Relaxed crystal structures

Ta2Ge (I4/mmm), relaxed in r2SCAN:
{"group": "I4/mmm", "cell": {"a": 3.422, "c": 8.701}, "sites": [["Ta", "4e", 0, 0, 0.3349], ["Ge", "2a", 0, 0, 0]]}

Ta2Ir (P42/mnm), relaxed in r2SCAN:
{"group": "P4_2/mnm", "cell": {"a": 9.902, "c": 5.078}, "sites": [["Ta", "4f", 0.3957, 0.3957, 0], ["Ta", "8i", 0.1292, 0.463, 0], ["Ta", "8j", 0.1788, 0.1788, 0.2513], ["Ir", "2a", 0, 0, 0], ["Ir", "8i", 0.0698, 0.7383, 0]]}
